Relaxed surfaces of TlNO3 (Pnma)

Miller indices refer to the conventional cell with roughly a = 12.3 Å, b = 8.0 Å, c = 6.2 Å. A slab's termination, or an adsorbate's site, needn't be the most stable one. Unless it was free, the lattice is the bulk crystal's, which may come from another functional.

A (010) slab (16 N, 48 O and 16 Tl atoms), relaxed in r2SCAN with the first 36 atoms held:
80
Lattice="6.2815 0 0 0 12.1663 0 0 0 30.1743" pbc="T T F"
O 1.933 1.337 12.018
O 1.208 7.42 12.018
N 1.485 1.753 13.109
O 0.568 2.619 13.109
O 3.923 3.617 13.109
N 4.276 4.822 13.109
O 5.47 5.165 13.109
O 3.377 5.713 13.109
N 1.656 7.836 13.109
O 2.572 8.703 13.109
O 5.499 9.7 13.109
N 5.146 10.905 13.109
O 3.952 11.248 13.109
O 6.045 11.796 13.109
O 1.933 1.337 14.201
O 1.208 7.42 14.201
Tl 4.627 1.547 15.063
Tl 1.486 4.536 15.111
Tl 4.796 7.63 15.063
Tl 1.655 10.619 15.111
O 5.073 4.746 15.973
O 4.349 10.829 15.973
O 0.237 0.37 17.065
O 2.329 0.918 17.065
N 1.136 1.261 17.065
O 0.782 2.466 17.065
O 3.709 3.464 17.065
N 4.626 4.33 17.065
O 2.904 6.454 17.065
O 0.811 7.001 17.065
N 2.005 7.344 17.065
O 2.358 8.549 17.065
O 5.713 9.547 17.065
N 4.797 10.413 17.065
O 5.073 4.746 18.157
O 4.349 10.829 18.157
Tl 1.681 4.467 7.366
Tl 1.46 10.55 7.366
O 1.634 1.544 7.592
O 1.506 7.627 7.592
O 4.911 4.893 8.092
O 4.511 10.976 8.092
N 0.956 1.527 8.629
N 2.185 7.61 8.629
O 0.524 2.607 9.128
O 2.616 8.691 9.128
O 0.673 0.439 9.197
O 3.484 3.682 9.202
N 4.487 4.464 9.169
O 2.468 6.522 9.197
O 5.938 9.766 9.202
N 4.936 10.548 9.169
O 5.021 4.784 10.265
O 4.401 10.867 10.265
Tl 4.865 1.644 11.068
Tl 4.557 7.727 11.068
Tl 1.424 4.599 11.224
Tl 1.717 10.682 11.224
Tl 4.565 1.484 18.95
Tl 4.858 7.568 18.95
Tl 1.724 4.44 19.107
Tl 1.417 10.523 19.107
O 1.88 1.3 19.909
O 1.26 7.383 19.909
N 1.346 1.619 21.005
O 0.343 2.401 20.973
O 3.665 3.476 21.046
O 3.814 5.644 20.978
N 1.795 7.702 21.005
O 2.797 8.484 20.973
O 5.757 9.559 21.046
O 5.609 11.727 20.978
N 4.097 4.556 21.545
N 5.325 10.639 21.545
O 1.77 1.19 22.082
O 1.37 7.273 22.082
O 4.775 4.539 22.582
O 4.647 10.622 22.582
Tl 4.821 1.617 22.808
Tl 4.601 7.7 22.808

A (010) slab (16 N, 48 O and 16 Tl atoms), relaxed in r2SCAN with the first 34 atoms held:
80
Lattice="6.2815 0 0 0 12.1663 0 0 0 29.3605" pbc="T T F"
O 1.933 1.337 12.066
O 1.208 7.42 12.066
N 1.485 1.753 13.158
O 0.568 2.619 13.158
O 3.923 3.617 13.158
N 4.276 4.822 13.158
O 5.47 5.165 13.158
O 3.377 5.713 13.158
N 1.656 7.836 13.158
O 2.572 8.703 13.158
O 5.499 9.7 13.158
N 5.146 10.905 13.158
O 3.952 11.248 13.158
O 6.045 11.796 13.158
O 1.933 1.337 14.249
O 1.208 7.42 14.249
Tl 4.627 1.547 15.111
Tl 4.796 7.63 15.111
Tl 1.486 4.536 15.159
Tl 1.655 10.619 15.159
O 5.073 4.746 16.021
O 4.349 10.829 16.021
O 0.237 0.37 17.113
O 2.329 0.918 17.113
N 1.136 1.261 17.113
O 0.782 2.466 17.113
O 3.709 3.464 17.113
N 4.626 4.33 17.113
O 2.904 6.454 17.113
O 0.811 7.001 17.113
N 2.005 7.344 17.113
O 2.358 8.549 17.113
O 5.713 9.547 17.113
N 4.797 10.413 17.113
Tl 4.325 1.582 7.51
Tl 5.098 7.665 7.51
Tl 1.446 4.574 7.61
Tl 1.695 10.657 7.61
O 4.203 4.482 8.007
O 5.219 10.565 8.007
O 2.18 2.259 8.913
O 0.961 8.343 8.913
O 0.022 2.584 9.02
O 3.119 8.667 9.02
O 0.804 0.537 9.144
N 1.018 1.775 9.09
N 4.651 4.815 9.144
O 2.337 6.62 9.144
N 2.123 7.859 9.09
N 4.772 10.899 9.144
O 5.598 5.669 9.189
O 3.825 11.753 9.189
O 4.196 4.343 10.189
O 5.226 10.426 10.189
Tl 4.73 1.583 11.525
Tl 1.358 4.683 11.464
Tl 4.693 7.666 11.525
Tl 1.782 10.767 11.464
O 5.062 4.763 18.183
O 4.36 10.846 18.183
Tl 1.391 4.559 19.412
Tl 1.75 10.642 19.412
Tl 4.714 1.655 19.62
Tl 4.708 7.738 19.62
O 2.01 1.434 19.928
O 1.131 7.517 19.928
O 3.393 5.791 20.866
O 6.029 11.874 20.866
O 3.739 3.671 21
N 4.213 4.832 20.968
O 5.422 5.058 21.014
O 5.683 9.754 21
N 5.209 10.915 20.968
O 4 11.141 21.014
N 1.626 1.73 21.111
N 1.514 7.813 21.111
O 0.631 2.488 21.213
O 2.51 8.571 21.213
O 2.215 1.305 22.085
O 0.926 7.388 22.085

A (111) slab (24 N, 72 O and 24 Tl atoms), relaxed in r2SCAN with the first 44 atoms held:
120
Lattice="10.1018 0 0 3.906 13.1232 0 0 0 28.4956" pbc="T T F"
O 10.001 1.996 11.761
O 2.461 6.096 11.833
O 5.351 8.871 12.102
O 7.054 10.206 12.222
O 7.913 12.971 12.174
O 12.105 10.989 12.538
Tl 4.916 12.18 12.452
Tl 7.947 5.558 12.603
N 6.485 9.134 12.563
N 9.259 1.963 12.756
O 8.7 0.874 13.075
O 4.95 5.933 13.353
O 10.359 7.297 13.418
O 7.061 8.362 13.361
O 10.402 12.032 13.38
O 9.039 2.977 13.464
N 11.535 11.523 13.529
Tl 3.001 8.476 13.64
Tl 5.956 1.876 13.735
O 1.896 1.6 13.857
O 3.988 4.044 13.896
N 4.208 5.265 14.091
N 9.8 7.858 14.405
O 10.019 9.079 14.6
O 12.112 11.523 14.639
Tl 8.052 11.247 14.76
Tl 11.007 4.647 14.856
N 2.472 1.6 14.967
O 4.969 10.146 15.031
O 3.606 1.091 15.115
O 6.947 4.761 15.135
O 3.649 5.827 15.077
O 9.057 7.19 15.143
O 5.308 12.249 15.421
N 4.749 11.16 15.74
N 7.523 3.989 15.933
Tl 6.061 7.566 15.893
Tl 9.091 0.943 16.043
O 1.902 2.134 15.957
O 6.095 0.152 16.321
O 6.953 2.917 16.274
O 8.656 4.252 16.393
O 11.547 7.027 16.663
O 4.007 11.127 16.735
O 3.672 4.221 7.318
O 9.187 10.825 7.611
Tl 4.584 1.148 7.831
O 10.679 12.378 7.874
O 5.928 12.924 7.923
N 10.257 11.215 8.094
N 2.975 4.058 8.31
Tl 11.679 7.705 8.281
O 8.884 7.391 8.627
O 2.578 2.898 8.652
O 0.308 0.762 8.849
O 10.951 10.453 8.841
N 1.442 0.253 8.935
O 4.264 8.98 8.859
O 2.616 5.032 9.046
Tl 6.81 10.441 9.122
O 5.788 3.388 9.288
Tl 9.825 3.624 9.359
N 8.165 6.955 9.536
O 7.882 5.732 9.62
N 3.675 9.6 9.78
O 3.983 10.79 10.024
O 2.03 0.179 10.057
Tl 12.026 12.863 10.198
N 6.375 3.335 10.38
Tl 4.853 6.336 10.355
O 7.686 7.743 10.407
O 2.787 9.01 10.442
O 7.481 2.756 10.51
O 8.811 11.924 10.482
O 10.829 6.648 10.625
O 5.085 0.949 10.653
N 8.563 12.978 11.114
O 5.854 3.884 11.399
N 11.42 5.854 11.391
Tl 9.905 9.474 11.369
Tl 2.917 2.749 11.479
O 10.844 4.782 11.722
O 3.163 8.341 16.774
Tl 11.09 10.374 17.016
Tl 4.102 3.65 17.126
N 2.587 7.269 17.105
O 8.154 9.239 17.097
N 5.445 0.145 17.382
O 8.922 12.174 17.842
O 3.178 6.475 17.87
O 5.196 1.2 18.013
O 6.527 10.367 17.986
O 11.221 4.113 18.054
O 6.322 5.38 18.089
Tl 9.155 6.787 18.141
N 7.633 9.789 18.116
Tl 1.982 0.26 18.298
O 11.978 12.944 18.439
O 10.025 2.333 18.471
N 10.333 3.523 18.716
O 6.126 7.391 18.876
N 5.843 6.168 18.96
Tl 4.183 9.499 19.136
O 8.219 9.735 19.207
Tl 7.198 2.682 19.373
O 11.391 8.091 19.45
O 9.744 4.143 19.637
O 13.7 12.362 19.647
N 12.566 12.87 19.561
O 3.057 2.67 19.655
O 11.43 10.226 19.844
O 5.123 5.732 19.869
Tl 2.329 5.418 20.214
N 11.033 9.066 20.185
N 3.751 1.908 20.401
O 8.08 0.199 20.573
O 3.329 0.746 20.622
Tl 9.424 11.976 20.665
O 4.821 2.298 20.885
O 10.336 8.902 21.177

A (110) slab (16 N, 48 O and 16 Tl atoms), relaxed in r2SCAN with the first 28 atoms held:
80
Lattice="6.2815 0 0 0 14.5123 0 0 0 27.6368" pbc="T T F"
N 1.136 2.135 11.473
O 2.329 1.848 11.66
O 0.237 1.389 11.958
O 4.349 13.874 11.974
O 1.208 10.05 12.347
O 3.377 8.024 12.362
O 5.47 7.565 12.661
N 4.276 7.277 12.848
Tl 4.627 3.467 12.995
Tl 4.796 10.697 12.955
N 4.797 14.121 13.116
O 3.923 6.267 13.505
O 5.713 13.395 13.588
O 4.349 0.552 13.804
O 1.933 3.76 13.832
O 0.568 5.431 14.049
O 2.358 12.558 14.132
N 1.485 4.704 14.521
Tl 1.655 0.846 14.642
Tl 1.486 8.128 14.682
N 2.005 11.548 14.789
O 0.811 11.261 14.976
O 5.073 8.775 15.29
O 2.904 10.801 15.275
O 6.045 2.924 15.678
O 1.933 4.951 15.663
O 3.952 2.465 15.977
N 5.146 2.178 16.164
O 2.679 8.503 7.74
O 0.206 1.549 7.781
O 0.816 7.394 7.939
O 2.323 1.178 8.048
Tl 1.629 3.979 8.07
Tl 1.848 11.066 8.088
N 1.131 0.815 8.207
N 2.029 7.51 8.154
O 4.623 10.865 8.31
O 5.15 4.428 8.665
O 2.651 6.616 8.806
O 0.859 14.259 8.803
N 4.796 11.739 9.202
O 4.006 12.702 9.277
Tl 4.856 8.283 9.556
Tl 4.519 1.031 9.691
N 4.647 4.671 9.771
O 5.754 11.61 10.007
O 3.635 4.021 10.166
O 5.123 5.555 10.533
O 1.28 8.876 10.513
O 2.529 10.636 10.725
O 0.786 3.13 10.79
N 1.663 9.836 11.199
Tl 1.516 5.918 11.365
Tl 1.499 13.232 11.441
Tl 4.782 5.593 16.195
Tl 4.765 12.907 16.271
N 4.619 8.989 16.438
O 5.496 1.183 16.847
O 3.753 8.189 16.912
O 5.001 9.949 17.124
O 1.158 13.27 17.103
O 2.646 0.291 17.47
O 0.528 7.215 17.63
Tl 1.762 3.282 17.946
N 1.634 14.154 17.866
Tl 1.425 10.542 18.08
O 2.276 6.123 18.36
N 1.485 7.086 18.435
O 5.423 4.566 18.834
O 3.631 12.209 18.83
O 1.132 14.397 18.972
O 1.659 7.96 19.327
N 5.15 3.498 19.43
Tl 4.434 7.759 19.549
N 4.253 11.315 19.482
Tl 4.653 0.334 19.567
O 3.958 3.134 19.589
O 5.466 11.431 19.698
O 6.076 2.763 19.855
O 3.602 10.322 19.897

A (011) slab (24 N, 72 O and 24 Tl atoms), relaxed in r2SCAN with the first 60 atoms held:
120
Lattice="10.1018 0 0 0 12.1663 0 0 0 30.7276" pbc="T T F"
Tl 5.956 1.547 11.726
Tl 0.905 4.536 11.726
O 1.896 1.337 11.942
O 6.947 4.746 11.942
O 3.148 8.703 12.119
O 8.199 9.547 12.119
O 1.445 7.42 12.509
O 6.496 10.829 12.509
N 2.579 7.836 12.837
N 7.629 10.413 12.837
N 2.472 1.753 12.971
N 7.523 4.33 12.971
O 3.606 1.337 13.299
O 8.656 4.746 13.299
O 1.902 2.619 13.689
O 6.953 3.464 13.689
O 3.155 7.42 13.867
O 8.206 10.829 13.867
Tl 9.197 7.63 14.083
Tl 4.146 10.619 14.083
Tl 9.091 1.547 14.215
Tl 4.041 4.536 14.215
O 6.453 6.454 14.319
O 1.402 11.796 14.319
O 6.113 8.549 14.747
O 1.062 9.7 14.747
O 6.095 0.918 14.769
O 1.044 5.165 14.769
N 5.894 7.344 15.023
N 0.843 10.905 15.023
N 5.353 1.261 15.704
N 0.302 4.822 15.704
O 5.133 2.466 15.981
O 0.082 3.617 15.981
O 5.151 7.001 15.958
O 0.101 11.248 15.958
O 4.794 0.37 16.408
O 9.845 5.713 16.408
Tl 2.155 7.63 16.512
Tl 7.206 10.619 16.512
Tl 2.05 1.547 16.645
Tl 7.101 4.536 16.645
O 8.091 1.337 16.861
O 3.041 4.746 16.861
O 9.344 8.703 17.039
O 4.293 9.547 17.039
O 7.641 7.42 17.428
O 2.59 10.829 17.428
N 8.774 7.836 17.757
N 3.723 10.413 17.757
N 8.668 1.753 17.89
N 3.617 4.33 17.89
O 9.801 1.337 18.219
O 4.75 4.746 18.219
O 8.098 2.619 18.608
O 3.047 3.464 18.608
O 9.351 7.42 18.786
O 4.3 10.829 18.786
Tl 5.291 7.63 19.002
Tl 0.24 10.619 19.002
O 6.327 8.529 7.335
O 1.276 9.72 7.335
O 6.328 6.356 7.355
O 1.277 11.893 7.355
N 6.601 7.444 7.866
N 1.55 10.805 7.866
O 7.212 7.458 9.013
Tl 2.741 8.122 9.016
Tl 7.792 10.127 9.016
O 2.161 10.791 9.013
Tl 2.713 1.244 9.256
Tl 7.764 4.84 9.256
O 0.47 6.361 9.465
O 5.521 11.888 9.465
O 10.044 1.208 9.806
O 4.994 4.875 9.806
O 0.071 8.434 9.965
O 5.122 9.815 9.965
N 9.947 7.214 10.15
N 4.896 11.035 10.15
N 9.308 1.38 10.789
N 4.258 4.703 10.789
O 9.122 6.828 11.007
O 4.071 11.422 11.007
O 8.985 2.538 11.171
O 3.934 3.545 11.171
O 8.853 0.389 11.427
O 3.802 5.694 11.427
Tl 5.957 7.63 11.625
Tl 0.906 10.619 11.625
Tl 5.29 1.547 19.102
Tl 0.239 4.536 19.102
O 2.393 6.472 19.3
O 7.444 11.777 19.3
O 2.262 8.621 19.557
O 7.313 9.628 19.557
O 2.125 0.745 19.721
O 7.176 5.339 19.721
N 1.938 7.463 19.939
N 6.989 10.786 19.939
N 1.299 1.131 20.577
N 6.35 4.952 20.577
O 1.074 2.351 20.763
O 6.125 3.732 20.763
O 1.202 7.291 20.922
O 6.253 10.958 20.922
O 0.675 0.278 21.262
O 5.726 5.805 21.262
Tl 8.534 7.327 21.471
Tl 3.483 10.923 21.471
O 4.035 1.375 21.714
Tl 8.505 2.039 21.711
Tl 3.455 4.044 21.711
O 9.085 4.708 21.714
N 4.646 1.361 22.861
N 9.696 4.722 22.861
O 4.919 0.273 23.372
O 4.92 2.446 23.393
O 9.971 3.637 23.393
O 9.97 5.81 23.372
